Relaxed structures: Pm-3m LaZn(110) on P4mm PbTiO3(100)

3 cells of LaZn(110) on 4 of PbTiO3(100), with [001] along [010]; the film is strained by +4.3% and +4.2% in the plane and −3.8% along its normal. The learned potential PET-MAD placed the film on the substrate, for up to three pairs of terminations. DFT then relaxed up to 6 Å on each side of the interface, with the rest of the substrate held and the rest of the film rigid, and the same atoms of each slab alone.

The strained slab of Pm-3m LaZn(110) alone (15 La and 15 Zn atoms), relaxed in r2SCAN+rVV10:
30
Lattice="3.8953 0 0 0 16.5318 0 0 0 23.04" pbc="T T F"
La 0.005 1.79 6.51
Zn 1.952 4.545 6.525
La 0.005 7.3 6.51
Zn 1.952 10.056 6.525
La 0.005 12.811 6.51
Zn 1.952 15.566 6.525
Zn 1.953 1.794 8.911
Zn 1.953 7.304 8.911
Zn 1.953 12.815 8.911
La 0.004 4.548 8.99
La 0.004 10.059 8.99
La 0.004 15.57 8.99
La 0.004 1.794 11.519
Zn 1.952 4.549 11.519
La 0.004 7.304 11.519
Zn 1.952 10.059 11.519
La 0.004 12.815 11.519
Zn 1.952 15.57 11.519
La 0.01 4.549 14.006
La 0.01 10.06 14.006
La 0.01 15.57 14.006
Zn 1.953 1.792 14.093
Zn 1.953 7.303 14.093
Zn 1.953 12.814 14.093
La 0.001 1.784 16.498
Zn 1.955 4.536 16.484
La 0.001 7.294 16.498
Zn 1.955 10.047 16.484
La 0.001 12.805 16.498
Zn 1.955 15.557 16.484

The interface (15 La, 60 O, 20 Pb, 20 Ti and 15 Zn atoms), relaxed in r2SCAN+rVV10:
130
Lattice="3.8953 0 0 0 16.5318 0 0 0 44.8" pbc="T T F"
O 0.003 2.51 7.266
O 0.003 6.643 7.266
O 0.003 10.776 7.266
O 0.003 14.909 7.266
O 1.948 0.468 7.376
O 1.948 4.601 7.376
O 1.948 8.734 7.376
O 1.948 12.867 7.376
Ti 1.946 2.236 7.455
Ti 1.946 6.369 7.455
Ti 1.946 10.502 7.455
Ti 1.946 14.635 7.455
Pb 0 0.076 9.119
Pb 0 4.209 9.119
Pb 0 8.342 9.119
Pb 0 12.475 9.119
O 1.948 2.512 9.264
O 1.948 6.645 9.264
O 1.948 10.778 9.264
O 1.948 14.911 9.264
O 1.946 0.462 11.23
Ti 1.941 2.227 11.25
O 0.001 2.549 11.227
O 1.946 4.594 11.23
Ti 1.941 6.36 11.25
O 0.001 6.682 11.227
O 1.946 8.727 11.23
Ti 1.941 10.492 11.25
O 0.001 10.815 11.227
O 1.946 12.86 11.23
Ti 1.941 14.626 11.25
O 0.001 14.948 11.227
Pb 0 0.016 13.163
O 1.948 2.542 13.163
Pb 0 4.149 13.163
O 1.948 6.676 13.163
Pb 0 8.282 13.163
O 1.948 10.808 13.163
Pb 0 12.415 13.163
O 1.948 14.941 13.163
O 1.948 0.443 15.111
Ti 1.948 2.231 15.111
O 0 2.542 15.111
O 1.948 4.576 15.111
Ti 1.948 6.364 15.111
O 0 6.676 15.111
O 1.948 8.709 15.111
Ti 1.948 10.496 15.111
O 0 10.808 15.111
O 1.948 12.842 15.111
Ti 1.948 14.629 15.111
O 0 14.941 15.111
Pb 0 0.016 17.059
O 1.948 2.542 17.059
Pb 0 4.149 17.059
O 1.948 6.676 17.059
Pb 0 8.282 17.059
O 1.948 10.808 17.059
Pb 0 12.415 17.059
O 1.948 14.941 17.059
O 1.948 0.443 19.006
Ti 1.948 2.231 19.006
O 0 2.542 19.006
O 1.948 4.576 19.006
Ti 1.948 6.364 19.006
O 0 6.676 19.006
O 1.948 8.709 19.006
Ti 1.948 10.496 19.006
O 0 10.808 19.006
O 1.948 12.842 19.006
Ti 1.948 14.629 19.006
O 0 14.941 19.006
O 1.952 2.597 20.913
O 1.947 6.677 20.931
Pb 3.893 8.299 20.911
Pb 3.892 4.064 20.955
O 1.948 10.832 20.977
Pb 3.881 12.481 20.958
O 1.958 14.87 20.968
Pb 3.881 16.5 20.995
O 1.956 0.38 22.807
O 0.003 2.431 22.768
Ti 1.945 6.31 22.813
O 3.893 6.667 22.842
Ti 1.926 2.175 22.868
O 1.945 8.706 22.885
Ti 1.94 10.479 22.916
O 3.894 10.806 22.942
O 0.014 14.901 22.939
Ti 1.914 14.729 23.016
O 1.946 4.536 23.063
O 1.953 12.883 23.073
O 1.946 6.647 24.726
Pb 3.87 12.432 24.717
O 1.96 2.284 24.779
Pb 3.89 8.079 24.753
O 1.951 10.713 24.921
Pb 3.842 0.577 24.979
O 1.973 15.051 24.973
La 1.941 4.431 25.5
La 1.934 10.06 27.107
La 1.925 14.703 27.143
Zn 3.877 7.399 27.807
Pb 3.887 3.323 27.939
Zn 3.868 0.497 28.048
Zn 3.873 12.303 28.027
Zn 3.874 10.127 29.878
Zn 3.873 15.489 30.062
La 1.928 1.793 30.209
La 1.926 7.409 30.194
Zn 3.873 4.807 30.288
La 1.926 12.755 30.378
Zn 3.874 1.759 32.831
La 1.926 4.515 32.831
Zn 3.874 7.27 32.831
La 1.926 10.025 32.831
Zn 3.874 12.781 32.831
La 1.926 15.536 32.831
La 1.932 1.76 35.319
La 1.932 7.27 35.319
La 1.932 12.781 35.319
Zn 3.875 4.514 35.405
Zn 3.875 10.024 35.405
Zn 3.875 15.535 35.405
Zn 3.877 1.747 37.797
La 1.922 4.505 37.811
Zn 3.877 7.257 37.797
La 1.922 10.015 37.811
Zn 3.877 12.768 37.797
La 1.922 15.526 37.811
